Relaxed crystal structures

La6NbO12 (R-3), relaxed in r2SCAN+rVV10:
{"group": "R-3", "cell": {"a": 10.296, "c": 9.887}, "sites": [["La", "18f", 0.053, 0.2605, 0.6536], ["Nb", "3a", 0, 0, 0], ["O", "18f", 0.0397, 0.2274, 0.404], ["O", "18f", 0.0413, 0.1844, 0.8935]]}

Zr3GeO (Cmcm), relaxed in r2SCAN+rVV10:
{"group": "Cmcm", "cell": {"a": 3.536, "b": 11.034, "c": 8.539}, "sites": [["Zr", "4c", 0, 0.0577, 0.25], ["Zr", "8f", 0, 0.3638, 0.0534], ["Ge", "4c", 0, 0.7466, 0.25], ["O", "4a", 0, 0, 0]]}

La6Sn3O2 (I4/mmm), relaxed in r2SCAN+rVV10:
{"group": "I4/mmm", "cell": {"a": 4.903, "c": 26.426}, "sites": [["La", "4e", 0, 0, 0.3043], ["La", "8g", 0, 0.5, 0.0817], ["Sn", "2a", 0, 0, 0], ["Sn", "4e", 0, 0, 0.1764], ["O", "4e", 0, 0, 0.3962]]}

ZrO (P-62m), relaxed in r2SCAN+rVV10:
{"group": "P-62m", "cell": {"a": 5.269, "c": 3.188}, "sites": [["Zr", "1a", 0, 0, 0], ["Zr", "2d", "1/3", "2/3", 0.5], ["O", "3f", 0.4065, 0, 0]]}

ZrO (P-62m), relaxed in LDA:
{"group": "P-62m", "cell": {"a": 5.215, "c": 3.134}, "sites": [["Zr", "1a", 0, 0, 0], ["Zr", "2d", "1/3", "2/3", 0.5], ["O", "3f", 0.4067, 0, 0]]}

La6Sn3O2 (Cmmm), relaxed in r2SCAN+rVV10:
{"group": "Cmmm", "cell": {"a": 7.334, "b": 9.775, "c": 9.228}, "sites": [["La", "4i", 0, 0.3165, 0], ["La", "8o", 0.2437, 0, 0.3097], ["Sn", "2a", 0, 0, 0], ["Sn", "4j", 0, 0.2499, 0.5], ["O", "4l", 0, 0.5, 0.1651]]}
